Relaxed structures: In0.75Al0.25As/InAs0.6875P0.3125 on GaSb(001)

Each layer is strained to the substrate's lattice, and an alloy is one quasirandom cell.

A superlattice of the two layers (Al5As42In43P6), relaxed in r2SCAN:
96
Lattice="8.6394 0 0 0 8.6394 0 0 0 35.2663" pbc="T T T"
In 4.318 0.004 0.709
Al 4.326 4.318 0.705
In 8.631 4.321 0.732
In 0.002 8.637 0.752
As 2.28 4.328 2.117
As 6.357 4.321 2.12
As 2.182 8.627 2.229
As 6.457 8.635 2.217
In 2.229 2.184 3.666
In 6.412 2.181 3.668
In 2.231 6.452 3.709
In 6.414 6.456 3.681
As -0.001 2.171 5.06
As 8.625 6.469 5.105
As 4.32 2.161 5.282
As 4.343 6.477 5.325
Al 4.336 0.019 6.593
In 8.612 0.021 6.575
Al 4.338 4.3 6.587
In 8.612 4.3 6.574
As 2.266 0 7.935
As 2.258 4.318 7.906
As 6.362 0.102 8.029
As 6.373 4.217 8
In 2.215 2.176 9.421
Al 6.421 2.179 9.42
In 2.222 6.462 9.42
In 6.421 6.463 9.42
As 8.537 2.163 10.732
As 0.001 6.479 10.827
As 4.423 2.263 10.906
As 4.321 6.379 11.004
In 4.34 0.026 12.337
In 8.617 0.027 12.285
Al 4.337 4.298 12.342
In 8.623 4.296 12.293
As 2.252 4.295 13.705
As 6.388 4.314 13.733
As 2.146 0.02 13.779
As 6.493 0.005 13.827
In 2.178 6.464 15.239
In 2.17 2.173 15.282
In 6.471 2.184 15.287
In 6.466 6.454 15.272
As 0.008 6.471 16.746
As 0 2.168 16.773
As 4.322 2.151 16.799
As 4.315 6.487 16.786
In 0.003 4.327 18.266
In 4.32 4.32 18.28
In 4.356 8.638 18.314
In 8.604 8.632 18.274
P 6.492 8.638 19.749
As 2.149 0 19.772
As 2.156 4.319 19.773
As 6.486 4.32 19.767
In 6.487 2.112 21.218
In 6.49 6.526 21.215
In 2.155 2.164 21.278
In 2.153 6.475 21.273
As 4.34 2.163 22.749
As 4.34 6.477 22.732
As 8.622 2.163 22.763
As 8.622 6.476 22.762
In 4.325 8.63 24.231
In 8.636 0 24.254
In 4.372 4.33 24.259
In 8.587 4.32 24.283
As 2.168 4.33 25.731
P 6.47 4.33 25.741
As 2.17 8.629 25.734
As 6.471 8.631 25.741
In 2.206 2.155 27.219
In 6.438 2.201 27.175
In 6.477 6.441 27.211
In 2.162 6.485 27.256
P 4.337 2.157 28.646
As 8.626 2.15 28.648
P 4.336 6.483 28.641
P 8.624 6.489 28.644
In 4.325 4.323 30.035
In 8.637 4.364 30.071
In 4.371 8.636 30.065
In 8.587 8.596 30.125
As 2.17 4.328 31.539
As 6.472 4.327 31.548
As 2.183 8.631 31.554
P 6.455 8.631 31.575
In 6.46 2.131 33.011
In 2.179 2.17 33.04
In 6.448 6.507 33.028
In 2.19 6.469 33.059
As 8.633 2.15 34.507
As 8.632 6.488 34.506
As 4.327 2.257 34.574
As 4.328 6.385 34.592
